Relaxed structures from a DFT study of AlBrCl2 adsorbed on Al-terminated Al3Ti(110)

They can include metastable forms and reference structures, such as a clean host or a free molecule. Learned potentials proposed many of the starting structures, and made any amorphous part.

A slab (Al67BrCl2Ti18), relaxed in rev-vdW-DF2 with the first 48 atoms held:
88
Lattice="10.842 0 0 -2.7105 12.9145 0 0 0 25" pbc="T T F"
Al 1.355 2.152 6
Al 4.066 2.152 6
Al 6.776 2.152 6
Al 9.487 2.152 6
Al -1.355 6.457 6
Al 1.355 6.457 6
Al 4.066 6.457 6
Al 6.776 6.457 6
Al -1.355 10.762 6
Al 1.355 10.762 6
Al 4.066 10.762 6
Al 6.776 10.762 6
Al 0 0 7.355
Ti 2.711 0 7.355
Al 5.421 0 7.355
Ti 8.132 0 7.355
Ti 0 4.305 7.355
Al 2.71 4.305 7.355
Ti 5.421 4.305 7.355
Al 8.132 4.305 7.355
Al 0 8.61 7.355
Ti 2.711 8.61 7.355
Al 5.421 8.61 7.355
Ti 8.131 8.61 7.355
Al 1.355 2.152 8.71
Al 4.066 2.152 8.71
Al 6.776 2.152 8.71
Al 9.487 2.152 8.71
Al -1.355 6.457 8.71
Al 1.355 6.457 8.71
Al 4.066 6.457 8.71
Al 6.776 6.457 8.71
Al -1.355 10.762 8.71
Al 1.355 10.762 8.71
Al 4.066 10.762 8.71
Al 6.776 10.762 8.71
Ti 0 0 10.066
Al 2.711 0 10.066
Ti 5.421 0 10.066
Al 8.132 0 10.066
Al 0 4.305 10.066
Ti 2.71 4.305 10.066
Al 5.421 4.305 10.066
Ti 8.132 4.305 10.066
Ti 0 8.61 10.066
Al 2.711 8.61 10.066
Ti 5.421 8.61 10.066
Al 8.131 8.61 10.066
Al 9.488 2.15 11.405
Al 1.358 2.154 11.385
Al 4.072 2.156 11.425
Al 6.779 2.152 11.376
Al -1.354 6.459 11.405
Al 1.358 6.456 11.384
Al 4.072 6.452 11.424
Al 6.779 6.456 11.377
Al -1.359 10.764 11.41
Al 1.352 10.765 11.411
Al 4.062 10.762 11.411
Al 6.772 10.758 11.408
Ti 2.699 0.01 12.777
Ti 0.01 4.304 12.77
Ti 5.445 4.306 12.813
Ti 2.701 8.602 12.782
Ti 8.131 8.606 12.78
Ti 5.42 12.913 12.782
Al 8.164 4.306 12.913
Al 5.413 0.024 12.986
Al 2.722 4.303 12.966
Al -0.007 8.626 12.965
Al 5.413 8.581 12.986
Al 8.124 12.902 12.963
Al 1.331 2.145 14.024
Al 6.821 2.156 13.995
Al 1.327 6.468 14.021
Al 6.826 6.455 13.997
Al 9.495 2.16 14.062
Al -1.345 6.451 14.061
Al -1.356 10.766 14.067
Al 1.353 10.77 14.066
Al 4.057 10.752 14.066
Al 6.769 10.76 14.062
Al 4.04 2.132 14.17
Al 4.035 6.471 14.17
Al 5.48 4.323 15.546
Cl 4.151 6.04 16.495
Br 4.186 2.432 16.672
Cl 7.213 4.426 16.851

A slab (Al67BrCl2Ti18), relaxed in rev-vdW-DF2 with the first 48 atoms held:
88
Lattice="10.842 0 0 -2.7105 12.9145 0 0 0 25" pbc="T T F"
Al 1.355 2.152 6
Al 4.066 2.152 6
Al 6.776 2.152 6
Al 9.487 2.152 6
Al -1.355 6.457 6
Al 1.355 6.457 6
Al 4.066 6.457 6
Al 6.776 6.457 6
Al -1.355 10.762 6
Al 1.355 10.762 6
Al 4.066 10.762 6
Al 6.776 10.762 6
Al 0 0 7.355
Ti 2.711 0 7.355
Al 5.421 0 7.355
Ti 8.132 0 7.355
Ti 0 4.305 7.355
Al 2.71 4.305 7.355
Ti 5.421 4.305 7.355
Al 8.132 4.305 7.355
Al 0 8.61 7.355
Ti 2.711 8.61 7.355
Al 5.421 8.61 7.355
Ti 8.131 8.61 7.355
Al 1.355 2.152 8.71
Al 4.066 2.152 8.71
Al 6.776 2.152 8.71
Al 9.487 2.152 8.71
Al -1.355 6.457 8.71
Al 1.355 6.457 8.71
Al 4.066 6.457 8.71
Al 6.776 6.457 8.71
Al -1.355 10.762 8.71
Al 1.355 10.762 8.71
Al 4.066 10.762 8.71
Al 6.776 10.762 8.71
Ti 0 0 10.066
Al 2.711 0 10.066
Ti 5.421 0 10.066
Al 8.132 0 10.066
Al 0 4.305 10.066
Ti 2.71 4.305 10.066
Al 5.421 4.305 10.066
Ti 8.132 4.305 10.066
Ti 0 8.61 10.066
Al 2.711 8.61 10.066
Ti 5.421 8.61 10.066
Al 8.131 8.61 10.066
Al 1.357 2.153 11.375
Al 4.067 2.15 11.403
Al 6.779 2.154 11.385
Al 9.492 2.158 11.427
Al -1.35 6.453 11.423
Al 1.357 6.457 11.379
Al 4.066 6.459 11.408
Al 6.778 6.456 11.384
Al -1.359 10.762 11.41
Al 1.351 10.758 11.408
Al 4.062 10.764 11.41
Al 6.773 10.765 11.411
Ti 2.709 -0.001 12.781
Ti 8.121 0.011 12.781
Ti 0.023 4.306 12.814
Ti 5.431 4.304 12.769
Ti 2.71 8.607 12.78
Ti 8.121 8.604 12.778
Al 2.743 4.305 12.913
Al 10.834 0.025 12.992
Al 8.143 4.302 12.966
Al -0.008 8.581 12.981
Al 5.414 8.624 12.967
Al 2.702 12.9 12.962
Al 6.748 2.142 14.023
Al 1.403 2.155 13.995
Al 1.403 6.454 13.999
Al 6.751 6.465 14.023
Al 4.075 2.16 14.059
Al 4.076 6.45 14.065
Al -1.365 10.75 14.065
Al 1.347 10.759 14.062
Al 4.064 10.766 14.067
Al 6.774 10.769 14.066
Al 9.456 2.134 14.174
Al 9.46 6.474 14.167
Al 0.06 4.282 15.544
Cl 9.571 2.558 16.494
Br -1.238 6.168 16.672
Cl 1.788 4.169 16.855

A slab (Al67BrCl2Ti18), relaxed in rev-vdW-DF2 with the first 48 atoms held:
88
Lattice="10.842 0 0 -2.7105 12.9145 0 0 0 25" pbc="T T F"
Al 1.355 2.152 6
Al 4.066 2.152 6
Al 6.776 2.152 6
Al 9.487 2.152 6
Al -1.355 6.457 6
Al 1.355 6.457 6
Al 4.066 6.457 6
Al 6.776 6.457 6
Al -1.355 10.762 6
Al 1.355 10.762 6
Al 4.066 10.762 6
Al 6.776 10.762 6
Al 0 0 7.355
Ti 2.711 0 7.355
Al 5.421 0 7.355
Ti 8.132 0 7.355
Ti 0 4.305 7.355
Al 2.71 4.305 7.355
Ti 5.421 4.305 7.355
Al 8.132 4.305 7.355
Al 0 8.61 7.355
Ti 2.711 8.61 7.355
Al 5.421 8.61 7.355
Ti 8.131 8.61 7.355
Al 1.355 2.152 8.71
Al 4.066 2.152 8.71
Al 6.776 2.152 8.71
Al 9.487 2.152 8.71
Al -1.355 6.457 8.71
Al 1.355 6.457 8.71
Al 4.066 6.457 8.71
Al 6.776 6.457 8.71
Al -1.355 10.762 8.71
Al 1.355 10.762 8.71
Al 4.066 10.762 8.71
Al 6.776 10.762 8.71
Ti 0 0 10.066
Al 2.711 0 10.066
Ti 5.421 0 10.066
Al 8.132 0 10.066
Al 0 4.305 10.066
Ti 2.71 4.305 10.066
Al 5.421 4.305 10.066
Ti 8.132 4.305 10.066
Ti 0 8.61 10.066
Al 2.711 8.61 10.066
Ti 5.421 8.61 10.066
Al 8.131 8.61 10.066
Al 6.781 2.147 11.424
Al 1.356 2.155 11.405
Al 4.068 2.151 11.384
Al 9.489 2.152 11.379
Al 1.352 6.459 11.411
Al 4.063 6.46 11.411
Al 6.773 6.457 11.411
Al 9.482 6.453 11.409
Al -1.354 10.759 11.403
Al 1.358 10.764 11.386
Al 4.071 10.768 11.425
Al 6.778 10.762 11.377
Ti 2.721 -0.001 12.768
Ti 8.154 0.001 12.807
Ti -0.001 4.3 12.782
Ti 5.412 4.297 12.782
Ti 2.7 8.622 12.782
Ti 8.131 8.61 12.783
Al 0.033 0.001 12.906
Al 2.704 4.32 12.966
Al 8.125 4.274 12.991
Al -0.009 8.597 12.963
Al 5.414 8.638 12.995
Al 2.722 12.913 12.961
Al 9.537 2.141 14.001
Al 4.039 2.161 14.022
Al 1.327 10.754 14.023
Al 6.824 10.774 13.999
Al 1.366 2.143 14.063
Al 6.768 6.447 14.065
Al 1.354 6.461 14.067
Al 4.064 6.464 14.066
Al 9.479 6.455 14.063
Al -1.347 10.773 14.061
Al 6.747 2.166 14.169
Al 4.035 10.745 14.172
Al 5.447 12.912 15.534
Cl 6.873 1.738 16.498
Cl 4.155 11.175 16.498
Br 7.309 12.896 16.959
